Relaxed point defects in Al2TiO5 (Cmcm)

Each is one defect in a periodic cell, named by the atoms that it adds and removes. Nearby atoms may have rearranged, and its site needn't be the most stable one. Unless it was free, the lattice is the bulk crystal's, which may come from another functional.

Rh in place of one Ti atom (Al24O60RhTi11, charge +2, atomic moments summing to 2.8 μB), loosely relaxed in r2SCAN:
96
Lattice="3.5921 -9.347 0 8.9803 4.6735 0 3.5921 0 9.6707" pbc="T T T"
Al 3.595 -8.023 0.527
Al 5.439 -3.382 0.541
Al 8.99 -3.361 0.534
Al 7.171 1.322 0.531
Al 3.597 1.358 0.538
O 5.398 -7.608 0.642
Al 1.739 -3.378 0.553
O 7.199 -2.908 0.632
O 10.781 -2.917 0.631
O 5.382 1.744 0.642
O 8.958 1.763 0.628
O 3.59 -3.057 0.863
O 5.433 -5.102 1.128
O 8.977 -5.089 1.127
O 3.588 -0.497 1.105
O 7.194 -0.401 1.116
O 10.741 -0.421 1.128
O 8.961 4.275 1.117
O 7.185 -7.2 2.417
Ti 5.389 -6.414 2.415
Ti 8.971 -6.388 2.418
O 8.998 -2.488 2.416
O 12.579 -2.475 2.414
O 5.458 -2.448 2.418
Rh 3.601 -1.866 2.415
Ti 7.257 -1.673 2.414
Ti 10.788 -1.735 2.416
O 7.165 2.204 2.417
O 10.712 2.228 2.416
Ti 8.911 3.003 2.42
O 5.421 -5.104 3.707
O 8.976 -5.09 3.712
O 12.557 -5.073 3.713
O 3.594 -0.498 3.725
O 7.204 -0.394 3.714
O 10.74 -0.42 3.7
O 3.593 -3.058 3.969
O 5.39 -7.612 4.185
O 7.205 -2.908 4.199
O 10.777 -2.915 4.202
O 5.38 1.743 4.192
O 8.962 1.768 4.209
Al 7.184 -7.99 4.29
Al 5.445 -3.381 4.278
Al 8.99 -3.359 4.29
Al 12.569 -3.352 4.312
Al 7.173 1.326 4.309
Al 10.723 1.293 4.29
Al 5.383 -5.996 5.38
Al 8.971 -5.978 5.378
O 5.338 -1.781 5.406
Al 7.18 -1.306 5.366
Al 10.775 -1.314 5.371
O 10.842 2.895 5.415
Al 8.992 3.362 5.378
O 7.179 -6.41 5.481
O 10.769 -6.415 5.481
O 12.571 -1.758 5.478
O 8.98 -1.739 5.495
Al 3.6 -1.249 5.518
O 3.596 0.462 5.934
O 5.357 -4.257 5.954
O 8.977 -4.251 5.967
O 12.601 -4.262 5.97
O 7.14 0.418 5.985
O 10.822 0.419 5.953
Ti 8.975 -2.953 7.236
O 7.153 -2.157 7.234
Ti 7.181 1.774 7.228
O 9.003 2.487 7.206
Ti 7.184 -7.582 7.268
O 5.391 -6.853 7.257
O 8.978 -6.834 7.252
Ti 5.387 -2.983 7.253
Ti 12.571 -2.943 7.258
O 3.615 -2.167 7.271
O 10.753 -2.196 7.286
Ti 10.775 1.709 7.262
O 7.218 -8.934 8.519
O 5.423 -4.258 8.548
O 12.583 -4.251 8.54
O 10.738 0.405 8.53
O 8.936 -4.246 8.55
O 7.189 0.468 8.565
O 7.191 -6.428 9.036
O 10.786 -6.406 9.006
O 12.572 -1.743 9.017
Al 7.177 -1.244 8.983
O 10.771 2.919 9.016
Al 8.987 -5.977 9.12
Al 12.578 -5.97 9.125
O 5.438 -1.779 9.097
O 8.917 -1.776 9.086
Al 10.77 -1.327 9.126
Al 14.364 -1.324 9.134
Al 12.574 3.365 9.137

V in place of one Al atom (Al23O60Ti12V, atomic moments summing to 1.9 μB), loosely relaxed in r2SCAN:
96
Lattice="3.5921 -9.347 0 8.9803 4.6735 0 3.5921 0 9.6707" pbc="T T T"
V 3.595 -8.068 0.515
Al 1.806 -3.368 0.541
Al 5.383 -3.357 0.537
Al 8.947 -3.353 0.54
Al 3.628 1.32 0.54
Al 7.184 1.301 0.542
O 5.448 -7.537 0.629
O 3.595 -2.916 0.635
O 7.17 -2.919 0.643
O 10.722 -2.868 0.63
O 8.983 1.713 0.635
O 5.401 1.758 0.643
O 5.374 -5.082 1.125
O 8.993 -5.082 1.131
O 3.586 -0.411 1.128
O 7.171 -0.422 1.129
O 10.798 -0.417 1.125
O 8.981 4.155 1.13
O 7.196 -7.152 2.417
Ti 5.393 -6.392 2.417
Ti 8.987 -6.398 2.421
O 5.385 -2.481 2.42
O 8.974 -2.482 2.421
Ti 3.593 -1.729 2.417
Ti 7.181 -1.727 2.423
Ti 10.781 -1.724 2.419
O 7.18 2.166 2.426
O 10.788 2.165 2.42
Ti 8.984 2.894 2.444
O 12.577 -2.455 2.499
O 5.407 -5.086 3.706
O 8.979 -5.089 3.71
O 12.58 -5.103 3.705
O 3.594 -0.419 3.701
O 7.18 -0.417 3.71
O 10.767 -0.418 3.706
O 5.4 -7.596 4.202
O 3.596 -2.926 4.195
O 7.183 -2.92 4.197
O 10.77 -2.928 4.203
O 8.983 1.738 4.208
O 5.387 1.756 4.199
Al 7.188 -8.039 4.295
Al 5.39 -3.359 4.295
Al 8.978 -3.361 4.296
Al 12.576 -3.366 4.29
Al 7.18 1.309 4.301
Al 10.785 1.306 4.299
Al 5.389 -5.992 5.371
Al 8.985 -5.985 5.376
Al 3.593 -1.31 5.373
Al 7.182 -1.313 5.377
Al 10.777 -1.322 5.372
Al 8.985 3.359 5.376
O 7.188 -6.424 5.493
O 10.78 -6.426 5.473
O 5.386 -1.752 5.478
O 12.574 -1.751 5.475
O 8.977 -1.75 5.476
O 10.781 2.918 5.473
O 5.391 -4.263 5.961
O 8.976 -4.258 5.966
O 12.572 -4.26 5.964
O 3.596 0.419 5.951
O 7.183 0.414 5.968
O 10.781 0.407 5.963
Ti 7.186 -7.606 7.245
Ti 5.392 -2.951 7.245
Ti 8.978 -2.94 7.247
Ti 12.565 -2.946 7.248
O 10.77 -2.191 7.244
Ti 10.774 1.717 7.247
O 8.988 2.482 7.245
O 5.378 -6.874 7.255
O 8.994 -6.868 7.256
O 3.593 -2.213 7.253
O 7.182 -2.189 7.25
Ti 7.193 1.729 7.253
O 7.19 -8.996 8.484
O 5.378 -4.254 8.537
O 12.576 -4.25 8.545
O 9.003 -4.246 8.539
O 7.195 0.421 8.546
O 10.762 0.414 8.54
O 7.187 -6.368 8.948
O 10.8 -6.41 9.018
O 5.392 -1.762 9.03
O 8.976 -1.746 9.025
O 12.552 -1.738 9.019
O 10.78 2.91 9.029
Al 8.999 -5.969 9.113
Al 12.587 -5.977 9.13
Al 7.182 -1.309 9.13
Al 10.765 -1.309 9.127
Al 14.355 -1.302 9.113
Al 12.576 3.299 9.117

V in place of one Al atom (Al23O60Ti12V, charge -2, atomic moments summing to 3.7 μB), loosely relaxed in r2SCAN:
96
Lattice="3.5921 -9.347 0 8.9803 4.6735 0 3.5921 0 9.6707" pbc="T T T"
Al 1.8 -3.373 0.538
Al 5.379 -3.369 0.53
Al 8.929 -3.365 0.533
Al 3.647 1.301 0.526
Al 7.19 1.302 0.537
V 3.597 -8.03 0.576
O 5.501 -7.544 0.613
O 3.593 -2.928 0.616
O 7.165 -2.921 0.633
O 10.671 -2.873 0.616
O 8.981 1.718 0.634
O 5.406 1.758 0.628
O 5.379 -5.088 1.117
O 8.972 -5.09 1.129
O 3.606 -0.419 1.125
O 7.171 -0.42 1.125
O 10.793 -0.419 1.118
O 8.982 4.181 1.149
O 7.214 -7.181 2.435
Ti 5.397 -6.428 2.399
Ti 8.989 -6.414 2.424
O 5.384 -2.507 2.414
O 8.961 -2.511 2.439
Ti 3.593 -1.751 2.416
Ti 10.774 -1.756 2.402
Ti 7.177 -1.744 2.423
O 7.162 2.145 2.427
O 10.801 2.14 2.417
Ti 8.986 2.891 2.449
O 12.577 -2.479 2.533
O 5.419 -5.097 3.698
O 8.98 -5.095 3.712
O 12.575 -5.098 3.724
O 3.6 -0.422 3.704
O 7.172 -0.418 3.711
O 10.757 -0.426 3.7
O 5.407 -7.607 4.212
O 3.6 -2.938 4.198
O 7.176 -2.927 4.206
O 10.764 -2.938 4.217
O 8.982 1.728 4.224
O 5.392 1.751 4.218
Al 7.194 -8.044 4.305
Al 5.389 -3.379 4.293
Al 8.972 -3.366 4.297
Al 12.577 -3.368 4.298
Al 7.184 1.303 4.304
Al 10.783 1.294 4.288
Al 5.397 -5.988 5.355
Al 8.98 -5.984 5.384
Al 3.596 -1.308 5.369
Al 7.178 -1.308 5.374
Al 10.773 -1.317 5.352
Al 8.989 3.364 5.377
O 7.189 -6.425 5.486
O 10.779 -6.42 5.476
O 12.577 -1.752 5.465
O 5.386 -1.746 5.467
O 8.971 -1.744 5.467
O 10.786 2.926 5.458
O 5.389 -4.266 5.955
O 8.968 -4.259 5.962
O 12.578 -4.255 5.969
O 3.601 0.416 5.956
O 7.181 0.414 5.965
O 10.792 0.405 5.954
Ti 5.384 -2.931 7.244
Ti 8.972 -2.922 7.244
Ti 12.56 -2.919 7.248
O 3.594 -2.186 7.24
O 10.765 -2.172 7.235
Ti 10.786 1.738 7.237
O 8.998 2.504 7.234
Ti 7.184 -7.614 7.27
O 5.378 -6.858 7.267
O 8.994 -6.855 7.263
O 7.177 -2.171 7.252
Ti 7.202 1.749 7.252
O 7.189 -8.976 8.496
O 5.364 -4.251 8.537
O 9.013 -4.248 8.537
O 12.562 -4.244 8.545
O 7.214 0.416 8.54
O 10.756 0.421 8.541
O 10.814 -6.399 9
O 7.188 -6.346 8.975
O 5.388 -1.746 9.04
O 8.975 -1.743 9.028
O 12.537 -1.722 9.005
O 10.784 2.929 9.037
Al 9.006 -5.971 9.109
Al 12.593 -5.967 9.123
Al 7.181 -1.309 9.128
Al 10.757 -1.295 9.125
Al 14.348 -1.299 9.113
Al 12.576 3.341 9.145

V in place of one Al atom (Al23O60Ti12V, charge -1, atomic moments summing to 2.7 μB), loosely relaxed in r2SCAN:
96
Lattice="3.5921 -9.347 0 8.9803 4.6735 0 3.5921 0 9.6707" pbc="T T T"
Al 1.802 -3.368 0.544
Al 5.381 -3.367 0.534
Al 8.931 -3.362 0.536
Al 3.645 1.308 0.531
Al 7.19 1.31 0.547
V 3.595 -8.031 0.568
O 5.495 -7.542 0.613
O 3.597 -2.922 0.619
O 7.165 -2.915 0.637
O 10.674 -2.869 0.618
O 8.983 1.718 0.633
O 5.405 1.758 0.629
O 5.381 -5.086 1.117
O 8.972 -5.088 1.13
O 3.606 -0.419 1.123
O 7.17 -0.421 1.127
O 10.794 -0.416 1.117
O 8.982 4.183 1.146
O 7.212 -7.175 2.434
Ti 5.396 -6.421 2.403
Ti 8.991 -6.408 2.425
O 5.387 -2.495 2.415
O 8.955 -2.494 2.437
Ti 3.589 -1.738 2.414
Ti 7.177 -1.731 2.423
Ti 10.783 -1.749 2.402
O 7.163 2.149 2.427
O 10.807 2.15 2.417
Ti 8.984 2.899 2.449
O 12.579 -2.469 2.527
O 5.418 -5.094 3.702
O 8.979 -5.092 3.714
O 12.578 -5.096 3.726
O 3.601 -0.421 3.7
O 7.171 -0.419 3.709
O 10.758 -0.423 3.702
O 5.404 -7.604 4.211
O 3.6 -2.934 4.196
O 7.176 -2.921 4.204
O 10.763 -2.933 4.21
O 8.984 1.729 4.223
O 5.392 1.752 4.216
Al 7.191 -8.04 4.301
Al 5.389 -3.376 4.29
Al 8.973 -3.364 4.291
Al 12.575 -3.366 4.296
Al 7.184 1.31 4.3
Al 10.783 1.298 4.287
Al 5.395 -5.994 5.361
Al 8.981 -5.988 5.38
Al 3.595 -1.308 5.367
Al 7.177 -1.312 5.377
Al 10.772 -1.32 5.355
Al 8.989 3.363 5.373
O 7.189 -6.422 5.49
O 10.782 -6.423 5.482
O 5.385 -1.752 5.477
O 12.573 -1.752 5.47
O 8.97 -1.747 5.474
O 10.787 2.919 5.47
O 5.385 -4.264 5.961
O 8.971 -4.257 5.965
O 12.574 -4.256 5.973
O 3.6 0.414 5.953
O 7.183 0.414 5.965
O 10.789 0.407 5.962
Ti 5.384 -2.948 7.245
Ti 8.977 -2.938 7.243
Ti 12.565 -2.93 7.249
O 3.594 -2.206 7.246
O 10.762 -2.185 7.235
Ti 10.781 1.725 7.241
O 8.999 2.488 7.236
Ti 7.184 -7.618 7.264
O 5.371 -6.866 7.261
O 8.999 -6.865 7.261
O 7.179 -2.19 7.251
Ti 7.195 1.74 7.251
O 7.188 -8.977 8.496
O 5.367 -4.249 8.534
O 9.012 -4.246 8.533
O 12.564 -4.243 8.543
O 7.212 0.419 8.537
O 10.757 0.424 8.54
O 10.815 -6.402 8.995
O 7.187 -6.344 8.966
O 5.391 -1.753 9.029
O 8.974 -1.745 9.019
O 12.536 -1.723 9.002
O 10.784 2.921 9.028
Al 9.005 -5.975 9.112
Al 12.594 -5.969 9.127
Al 7.181 -1.31 9.128
Al 10.757 -1.3 9.123
Al 14.348 -1.304 9.114
Al 12.577 3.338 9.144

V in place of one Al atom (Al23O60Ti12V, charge +1, atomic moments summing to 0.9 μB), loosely relaxed in r2SCAN:
96
Lattice="3.5921 -9.347 0 8.9803 4.6735 0 3.5921 0 9.6707" pbc="T T T"
V 3.594 -8.089 0.517
Al 1.806 -3.37 0.539
Al 5.381 -3.359 0.536
Al 8.944 -3.364 0.543
Al 3.628 1.309 0.543
Al 7.188 1.301 0.542
O 5.376 -7.616 0.623
O 3.593 -2.92 0.642
O 7.168 -2.926 0.643
O 10.793 -2.95 0.622
O 5.403 1.752 0.643
O 8.986 1.732 0.654
O 5.366 -5.105 1.11
O 8.992 -5.089 1.129
O 3.583 -0.414 1.133
O 7.181 -0.422 1.129
O 10.8 -0.439 1.11
O 8.983 4.193 1.115
O 7.173 -7.154 2.388
Ti 5.389 -6.369 2.435
Ti 8.98 -6.399 2.417
O 5.389 -2.481 2.423
O 8.997 -2.481 2.386
Ti 3.596 -1.73 2.42
Ti 7.188 -1.727 2.419
Ti 10.782 -1.702 2.441
O 7.183 2.177 2.429
O 10.782 2.168 2.424
O 12.579 -2.455 2.47
Ti 8.985 2.875 2.465
O 5.403 -5.076 3.707
O 8.975 -5.088 3.702
O 12.582 -5.102 3.694
O 3.587 -0.419 3.712
O 7.185 -0.415 3.707
O 10.776 -0.41 3.711
O 5.397 -7.588 4.204
O 3.597 -2.921 4.199
O 7.194 -2.915 4.19
O 10.776 -2.923 4.197
O 8.982 1.738 4.193
O 5.374 1.758 4.194
Al 7.18 -8.043 4.286
Al 8.985 -3.362 4.298
Al 12.576 -3.365 4.293
Al 5.395 -3.344 4.296
Al 7.171 1.308 4.299
Al 10.79 1.315 4.312
Al 5.379 -5.98 5.376
Al 8.991 -5.976 5.367
Al 3.591 -1.313 5.377
Al 7.189 -1.312 5.373
Al 10.78 -1.318 5.386
Al 8.981 3.362 5.382
O 7.185 -6.416 5.493
O 10.781 -6.432 5.467
O 12.573 -1.752 5.478
O 5.39 -1.746 5.476
O 8.986 -1.748 5.478
O 10.773 2.919 5.478
O 5.393 -4.254 5.959
O 8.986 -4.254 5.965
O 12.572 -4.259 5.959
O 3.591 0.421 5.972
O 7.181 0.414 5.966
O 10.777 0.412 5.966
Ti 7.186 -7.572 7.203
Ti 5.396 -2.937 7.239
Ti 8.979 -2.93 7.245
O 7.185 -2.183 7.247
O 5.382 -6.861 7.258
O 8.988 -6.857 7.254
Ti 12.563 -2.957 7.251
O 3.591 -2.193 7.255
O 10.783 -2.187 7.259
Ti 7.191 1.717 7.252
Ti 10.773 1.718 7.254
O 8.976 2.48 7.26
O 7.19 -8.958 8.524
O 12.569 -4.262 8.544
O 5.38 -4.244 8.534
O 8.99 -4.24 8.535
O 7.184 0.417 8.548
O 10.789 0.411 8.542
O 7.186 -6.393 8.963
O 5.391 -1.756 9.028
O 8.978 -1.747 9.026
O 10.78 2.914 9.03
O 10.77 -6.436 9.051
Al 8.99 -5.953 9.087
Al 12.577 -5.991 9.132
O 12.581 -1.768 9.051
Al 7.184 -1.313 9.133
Al 10.774 -1.316 9.132
Al 14.36 -1.285 9.087
Al 12.576 3.3 9.104

V in place of one Al atom (Al47O120Ti24V, charge +2), loosely relaxed in r2SCAN:
192
Lattice="0 9.347 9.6707 0 9.347 -9.6707 -10.7763 9.347 0" pbc="T T T"
O -1.756 11.056 -9.062
O -7.178 15.781 -9.028
O 0 8.963 -8.543
O -5.395 13.608 -8.543
O -3.57 11.548 -7.309
O 0 11.541 -7.293
Ti -5.391 12.302 -7.255
O -5.379 16.223 -7.258
Ti -7.164 16.97 -7.251
Ti 0 7.5 -7.16
Ti -1.801 12.329 -7.232
O -8.972 16.2 -7.244
O -3.59 8.932 -5.967
O 0 8.912 -5.995
O -8.974 13.611 -5.963
O -5.372 13.609 -5.968
O -1.793 13.613 -5.964
O -7.185 18.279 -5.967
O 0 6.402 -5.508
O -5.377 11.103 -5.493
O -1.788 11.099 -5.499
O -7.167 15.777 -5.479
O -3.583 15.781 -5.474
O -8.988 20.446 -5.5
Al 0 10.646 -5.358
Al -3.586 10.654 -5.369
Al -8.944 15.326 -5.365
Al -5.373 15.336 -5.372
Al -3.6 8.039 -4.295
Al 0 8.045 -4.267
Al -8.954 12.721 -4.31
Al -5.376 12.715 -4.301
Al -1.793 12.706 -4.276
Al -7.176 17.386 -4.295
Al -3.591 17.387 -4.299
Al -8.983 22.054 -4.275
O -1.791 7.586 -4.219
O -7.17 12.269 -4.194
O -3.585 12.264 -4.201
O 0 12.266 -4.204
O -8.986 16.933 -4.219
O -5.382 16.947 -4.19
O -3.583 9.764 -3.708
O 0 9.765 -3.719
O -8.975 14.44 -3.707
O -5.379 14.439 -3.707
O -1.796 14.44 -3.709
O -7.195 19.111 -3.708
Ti -1.797 6.421 -2.428
O -3.586 7.164 -2.431
O -0.001 7.177 -2.447
Ti -7.167 11.065 -2.425
Ti -3.586 11.074 -2.415
Ti -0.001 11.082 -2.409
O -8.975 11.845 -2.406
O -5.389 11.828 -2.406
O -1.791 11.839 -2.428
Ti -5.393 15.749 -2.419
Ti -1.811 15.744 -2.422
Ti -8.98 15.769 -2.428
O -7.191 16.512 -2.432
O -3.593 16.501 -2.403
Ti -7.191 20.42 -2.415
O -8.985 21.185 -2.427
O -1.782 5.104 -1.14
O -7.184 9.765 -1.123
O -3.58 9.767 -1.13
O -0.001 9.767 -1.132
O -5.407 14.438 -1.13
O -8.995 14.451 -1.141
O -1.786 14.451 -1.119
O -7.197 19.114 -1.13
O -3.593 19.112 -1.124
O -8.991 23.798 -1.119
O 0 2.904 -0.679
O -1.791 7.594 -0.655
O 0 12.271 -0.651
O -8.986 16.942 -0.656
Al -1.816 3.395 -0.597
O -5.38 7.596 -0.64
O -7.193 12.25 -0.609
O -3.581 12.276 -0.646
Al -8.96 12.742 -0.597
O -5.396 16.944 -0.64
O -1.794 16.958 -0.627
Al 0 17.306 -0.609
O -7.195 21.623 -0.646
Al -7.176 8.034 -0.539
Al -3.586 8.038 -0.541
Al 0 8.042 -0.54
Al -5.377 12.714 -0.54
Al -1.791 12.719 -0.54
Al -7.19 17.386 -0.541
Al -3.6 17.38 -0.54
Al -8.985 22.066 -0.54
Al -5.399 22.06 -0.539
V 0 1.233 0.522
Al -5.377 5.99 0.538
Al -1.789 5.987 0.536
Al -7.13 10.656 0.54
Al -3.575 10.66 0.538
Al 0 10.659 0.542
Al -8.986 15.334 0.536
Al -5.399 15.337 0.537
Al -1.811 15.339 0.549
Al -7.201 20.008 0.539
Al -3.645 20.002 0.54
Al -8.965 24.686 0.548
O -3.579 6.423 0.64
O 0 6.427 0.639
O -9.021 11.055 0.608
O -5.362 11.101 0.64
O -1.788 11.111 0.648
O -7.197 15.771 0.64
O -3.598 15.781 0.642
O -5.414 20.448 0.64
O -8.988 20.458 0.647
O 0 15.818 0.673
O -1.771 4.231 1.099
O -7.192 8.938 1.13
O -3.576 8.933 1.127
O -9.003 13.578 1.098
O -5.38 13.608 1.127
O -1.78 13.615 1.132
O -10.775 18.279 1.132
O -7.2 18.28 1.127
O -3.583 18.285 1.129
O -8.995 22.962 1.132
O -1.788 6.855 2.418
Ti -3.581 7.627 2.415
Ti 0.001 7.619 2.416
O -7.205 11.548 2.361
O -3.585 11.549 2.428
O 0 11.533 2.436
Ti -8.974 12.329 2.44
Ti -5.383 12.302 2.415
Ti -1.793 12.299 2.413
O -8.987 16.202 2.418
O -5.396 16.223 2.413
O -1.804 16.2 2.426
Ti -7.194 16.974 2.415
Ti -3.611 16.971 2.42
O -7.191 20.896 2.428
Ti -8.982 21.647 2.414
O -3.582 8.937 3.707
O 0.001 8.93 3.72
O -8.983 13.613 3.706
O -5.403 13.609 3.702
O -1.801 13.611 3.707
O -7.193 18.284 3.707
O 0 6.43 4.205
O -5.4 11.103 4.177
O -1.79 11.114 4.214
O -7.193 15.781 4.196
O -3.61 15.777 4.192
O -8.987 20.461 4.214
Al -1.793 6.003 4.298
Al -7.19 10.654 4.301
Al -3.596 10.665 4.284
Al 0 10.656 4.262
Al -5.403 15.336 4.299
Al -1.832 15.326 4.305
Al -8.983 15.35 4.298
Al -7.18 20.012 4.285
Al 0 8.037 5.376
Al -5.4 12.715 5.369
Al -1.823 12.721 5.359
Al -7.185 17.387 5.372
O -1.793 7.603 5.491
O -7.191 12.264 5.469
O -3.606 12.269 5.476
O 0 12.289 5.508
O -5.394 16.947 5.48
O -8.983 16.95 5.491
O -3.596 9.768 5.964
O 0 9.776 5.988
O -8.98 14.44 5.961
O -5.398 14.439 5.964
O -1.803 14.439 5.963
O -7.182 19.115 5.964
Ti -3.611 11.065 7.245
Ti -0.001 11.152 7.17
Ti -8.966 15.744 7.249
O 0 7.162 7.279
O -5.388 11.828 7.265
O -1.802 11.844 7.264
Ti -5.384 15.748 7.252
O -7.184 16.501 7.267
O -5.371 14.437 8.541
O -0.001 9.752 8.552
O -8.982 16.959 9.044
O -3.583 12.25 9.061

Cr in place of one Al atom (Al23CrO60Ti12, charge +3), loosely relaxed in r2SCAN:
96
Lattice="3.5921 -9.347 0 8.9803 4.6735 0 3.5921 0 9.6707" pbc="T T T"
Cr 3.592 -8.136 0.534
Al 1.818 -3.357 0.545
Al 5.372 -3.354 0.529
Al 3.651 1.299 0.548
O 5.29 -7.683 0.611
Al 8.912 -3.379 0.55
O 10.875 -3.016 0.613
O 3.591 -2.907 0.644
O 7.154 -2.928 0.643
Al 7.192 1.31 0.554
O 5.415 1.754 0.634
O 8.991 1.829 0.679
O 5.353 -5.122 1.087
O 9.001 -5.092 1.128
O 3.574 -0.409 1.143
O 7.212 -0.414 1.13
O 10.787 -0.449 1.093
O 8.985 4.374 1.187
O 7.149 -7.156 2.347
O 9.02 -2.483 2.341
O 12.576 -2.466 2.335
Ti 8.97 -6.399 2.416
Ti 5.388 -6.342 2.437
O 5.391 -2.475 2.425
Ti 3.607 -1.727 2.428
Ti 7.193 -1.723 2.416
O 7.175 2.173 2.438
O 10.789 2.156 2.434
Ti 10.775 -1.68 2.45
Ti 8.987 2.795 2.543
O 5.392 -5.067 3.702
O 8.969 -5.088 3.696
O 12.583 -5.11 3.667
O 3.575 -0.42 3.729
O 7.185 -0.414 3.705
O 10.8 -0.408 3.713
O 5.378 -7.582 4.184
O 3.608 -2.917 4.208
O 7.211 -2.911 4.176
O 10.8 -2.925 4.169
O 8.981 1.717 4.174
O 5.345 1.76 4.194
Al 7.16 -8.052 4.273
Al 8.998 -3.365 4.299
Al 12.577 -3.387 4.332
Al 5.408 -3.326 4.286
Al 7.134 1.297 4.304
Al 10.818 1.311 4.323
Al 5.363 -5.966 5.37
Al 8.994 -5.966 5.355
Al 3.591 -1.323 5.377
Al 7.204 -1.315 5.364
Al 10.789 -1.32 5.396
Al 8.975 3.351 5.429
O 7.171 -6.415 5.498
O 10.781 -6.448 5.455
O 9.004 -1.754 5.471
O 12.575 -1.764 5.487
O 5.399 -1.74 5.475
O 10.761 2.904 5.476
O 9.006 -4.252 5.961
O 12.574 -4.273 5.963
O 5.406 -4.248 5.952
O 3.57 0.415 6.01
O 7.179 0.41 5.968
O 10.774 0.408 5.969
Ti 7.178 -7.538 7.161
Ti 5.42 -2.929 7.213
Ti 8.985 -2.917 7.237
O 3.592 -2.188 7.246
O 7.193 -2.176 7.243
O 5.386 -6.84 7.276
O 8.974 -6.844 7.262
Ti 12.562 -2.961 7.264
O 10.799 -2.18 7.273
Ti 7.179 1.701 7.252
Ti 10.765 1.704 7.254
O 8.964 2.473 7.275
O 12.559 -4.273 8.547
O 5.386 -4.218 8.537
O 8.953 -4.231 8.526
O 7.188 -8.941 8.597
O 7.17 0.417 8.555
O 10.833 0.421 8.554
O 7.181 -6.468 9.02
Al 8.989 -5.932 9.05
O 5.385 -1.726 9.027
O 8.982 -1.736 9.02
O 10.791 2.942 9.031
Al 12.579 3.257 9.007
O 10.741 -6.46 9.083
Al 12.57 -6.001 9.134
O 12.606 -1.801 9.081
Al 7.19 -1.311 9.135
Al 10.78 -1.314 9.14
Al 14.353 -1.252 9.059

Cr in place of one Al atom (Al23CrO60Ti12, charge -1, atomic moments summing to 1.8 μB), loosely relaxed in r2SCAN:
96
Lattice="3.5921 -9.347 0 8.9803 4.6735 0 3.5921 0 9.6707" pbc="T T T"
Al 1.799 -3.372 0.538
Al 5.38 -3.371 0.534
Al 8.937 -3.371 0.53
Al 3.639 1.298 0.529
Al 7.192 1.303 0.539
Cr 3.594 -8.013 0.551
O 5.474 -7.579 0.624
O 3.591 -2.927 0.632
O 7.167 -2.923 0.636
O 10.695 -2.904 0.626
O 8.983 1.732 0.637
O 5.408 1.753 0.635
O 5.393 -5.092 1.12
O 8.971 -5.093 1.125
O 3.61 -0.423 1.125
O 7.175 -0.421 1.126
O 10.774 -0.42 1.122
O 8.984 4.197 1.14
O 7.21 -7.174 2.43
Ti 5.411 -6.414 2.412
Ti 8.988 -6.408 2.422
O 5.385 -2.499 2.419
O 8.961 -2.497 2.431
Ti 3.596 -1.74 2.419
Ti 7.178 -1.737 2.421
Ti 10.763 -1.742 2.413
O 7.185 2.166 2.426
O 10.785 2.166 2.42
Ti 8.985 2.909 2.436
O 12.577 -2.47 2.455
O 5.405 -5.091 3.705
O 8.983 -5.091 3.708
O 12.576 -5.097 3.708
O 3.597 -0.419 3.707
O 7.176 -0.417 3.708
O 10.764 -0.418 3.706
O 5.398 -7.603 4.201
O 3.596 -2.93 4.197
O 7.179 -2.925 4.204
O 10.773 -2.931 4.199
O 8.984 1.742 4.206
O 5.393 1.751 4.211
Al 7.191 -8.04 4.299
Al 5.388 -3.369 4.295
Al 8.976 -3.364 4.294
Al 12.575 -3.364 4.29
Al 7.186 1.306 4.303
Al 10.782 1.303 4.295
Al 5.39 -5.986 5.364
Al 8.985 -5.984 5.376
Al 3.595 -1.31 5.373
Al 7.181 -1.311 5.374
Al 10.774 -1.316 5.364
Al 8.987 3.365 5.378
O 7.187 -6.422 5.482
O 10.782 -6.422 5.474
O 8.976 -1.75 5.469
O 12.574 -1.75 5.464
O 5.387 -1.75 5.473
O 10.782 2.923 5.466
O 5.385 -4.262 5.96
O 8.978 -4.26 5.96
O 12.578 -4.256 5.959
O 3.596 0.415 5.963
O 7.187 0.413 5.964
O 10.784 0.41 5.96
Ti 7.184 -7.6 7.248
Ti 5.387 -2.941 7.247
Ti 8.977 -2.938 7.246
Ti 12.565 -2.931 7.247
O 3.593 -2.186 7.247
O 10.767 -2.18 7.24
Ti 10.78 1.732 7.245
O 8.994 2.495 7.241
O 5.38 -6.853 7.263
O 8.989 -6.854 7.261
O 7.18 -2.184 7.252
Ti 7.194 1.74 7.252
O 7.188 -8.949 8.522
O 5.379 -4.257 8.538
O 8.992 -4.258 8.537
O 12.562 -4.253 8.538
O 7.211 0.412 8.539
O 10.767 0.42 8.54
O 7.185 -6.385 9.016
O 10.805 -6.416 9.012
O 5.39 -1.752 9.033
O 8.976 -1.753 9.027
O 12.545 -1.737 9.016
O 10.784 2.925 9.031
Al 9.006 -5.983 9.122
Al 12.588 -5.976 9.125
Al 7.184 -1.313 9.128
Al 10.761 -1.304 9.126
Al 14.344 -1.309 9.124
Al 12.577 3.347 9.132
